Relaxed crystal structures

Ba2AgTaO5 (I4/mmm), relaxed in r2SCAN:
{"group": "I4/mmm", "cell": {"a": 6.081, "c": 16.147}, "sites": [["Ag", "4e", 0, 0, 0.1359], ["Ba", "4c", 0, 0.5, 0], ["Ba", "4d", 0, 0.5, 0.25], ["Ta", "4e", 0, 0, 0.3792], ["O", "2a", 0, 0, 0], ["O", "2b", 0, 0, 0.5], ["O", "16m", 0.2197, 0.2197, 0.356]]}

Ba2AgTaO5 (Cmcm), relaxed in r2SCAN:
{"group": "Cmcm", "cell": {"a": 8.149, "b": 11.852, "c": 5.938}, "sites": [["Ta", "4c", 0, 0.1192, 0.25], ["Ag", "4c", 0, 0.6027, 0.25], ["Ba", "8g", 0.2604, 0.362, 0.25], ["O", "4a", 0, 0, 0], ["O", "8f", 0, 0.2346, 0.02], ["O", "8g", 0.2422, 0.1025, 0.25]]}

Ba2AgTaO5 (I4/mmm), relaxed in r2SCAN:
{"group": "I4/mmm", "cell": {"a": 11.856, "c": 8.184}, "sites": [["Ta", "8i", 0.2468, 0, 0], ["Ag", "8j", 0.2652, 0.5, 0], ["Ba", "4e", 0, 0, 0.2367], ["Ba", "4d", 0, 0.5, 0.25], ["Ba", "8f", 0.25, 0.25, 0.25], ["O", "8h", 0.1184, 0.1184, 0], ["O", "16l", 0.3561, 0.1189, 0], ["O", "16n", 0, 0.2322, 0.2421]]}

Ba2AgTaO5 (R3), relaxed in r2SCAN:
{"group": "R3", "cell": {"a": 6.096, "c": 43.738}, "sites": [["Ba", "3a", 0, 0, 0.004], ["Ba", "3a", "1/3", "2/3", 0.0398], ["Ba", "3a", 0, 0, 0.0894], ["Ba", "3a", "2/3", "1/3", 0.1397], ["Ba", "3a", 0, 0, 0.1866], ["Ba", "3a", "2/3", "1/3", 0.2299], ["Ta", "3a", "2/3", "1/3", 0.0272], ["Ta", "3a", "1/3", "2/3", 0.1504], ["Ta", "3a", "1/3", "2/3", 0.218], ["Ag", "9b", 0.2055, 0.8713, 0.2858], ["O", "9b", 0.5774, 0.5499, -0.0015], ["O", "9b", 0.7619, 0.1193, 0.0494], ["O", "9b", 0.2447, 0.8898, 0.1321], ["O", "9b", 0.4329, 0.4785, 0.1856], ["O", "9b", 0.2353, 0.8854, 0.2379]]}

Ba2AgTaO5 (R3), relaxed in r2SCAN:
{"group": "R3", "cell": {"a": 6.01, "c": 43.362}, "sites": [["Ba", "3a", 0, 0, 0.004], ["Ba", "3a", "2/3", "1/3", 0.0414], ["Ba", "3a", 0, 0, 0.0908], ["Ba", "3a", "1/3", "2/3", 0.1329], ["Ba", "3a", 0, 0, 0.1872], ["Ba", "3a", "2/3", "1/3", 0.2357], ["Ta", "3a", "1/3", "2/3", 0.0274], ["Ta", "3a", "2/3", "1/3", 0.1549], ["Ta", "3a", "1/3", "2/3", 0.2134], ["Ag", "9b", 0.1373, 0.8063, 0.2854], ["O", "9b", 0.4295, 0.4547, -0.0013], ["O", "9b", 0.2332, 0.878, 0.0505], ["O", "9b", 0.7756, 0.1312, 0.134], ["O", "9b", 0.5255, 0.5298, 0.1858], ["O", "9b", 0.1374, 0.7809, 0.2374]]}

Ba2AgTaO5 (P21/m), relaxed in r2SCAN:
{"group": "P2_1/m", "cell": {"a": 7.156, "b": 5.921, "c": 7.359, "beta": 97.76}, "sites": [["Ta", "2e", 0.1661, 0.25, 0.1391], ["Ag", "2d", 0.5, 0, 0.5], ["Ba", "2e", 0.6635, 0.25, 0.0581], ["Ba", "2e", 0.9924, 0.25, 0.6728], ["O", "2a", 0, 0, 0], ["O", "2e", -0.0209, 0.25, 0.3152], ["O", "2e", 0.299, 0.25, 0.9228], ["O", "4f", 0.3218, 0.0087, 0.2573]]}

Ba2AgTaO5 (Pnna), relaxed in r2SCAN:
{"group": "Pnna", "cell": {"a": 11.852, "b": 5.945, "c": 8.142}, "sites": [["Ag", "4d", 0.1471, 0.25, 0.25], ["Ba", "8e", 0.112, 0.7478, 0.5103], ["Ta", "4d", 0.6309, 0.25, 0.25], ["O", "4c", 0.25, 0, 0.742], ["O", "8e", 0.0155, 0.0204, 0.7445], ["O", "8e", 0.1476, 0.2355, 0.9922]]}

Ba2AgTaO5 (Cmcm), relaxed in r2SCAN:
{"group": "Cmcm", "cell": {"a": 10.946, "b": 9.625, "c": 5.922}, "sites": [["Ag", "4a", 0, 0, 0], ["Ba", "8g", 0.1781, 0.3485, 0.25], ["Ta", "4c", 0, 0.6531, 0.25], ["O", "4b", 0, 0.5, 0], ["O", "8f", 0, 0.2129, 0.5059], ["O", "8g", 0.1792, 0.629, 0.25]]}

Ba2AgSbO5 (Cmcm), relaxed in r2SCAN:
{"group": "Cmcm", "cell": {"a": 8.207, "b": 11.817, "c": 5.902}, "sites": [["Sb", "4c", 0, 0.1179, 0.25], ["Ag", "4c", 0, 0.6027, 0.25], ["Ba", "8g", 0.2591, 0.3597, 0.25], ["O", "4a", 0, 0, 0], ["O", "8f", 0, 0.2353, 0.0165], ["O", "8g", 0.2419, 0.1051, 0.25]]}

Ba2AgSbO5 (Cmmm), relaxed in r2SCAN:
{"group": "Cmmm", "cell": {"a": 8.255, "b": 8.917, "c": 3.954}, "sites": [["Sb", "2a", 0, 0, 0], ["Ag", "2b", 0.5, 0, 0], ["Ba", "4f", 0.25, 0.25, 0.5], ["O", "2d", 0, 0, 0.5], ["O", "4g", 0.2434, 0, 0], ["O", "4i", 0, 0.2202, 0]]}
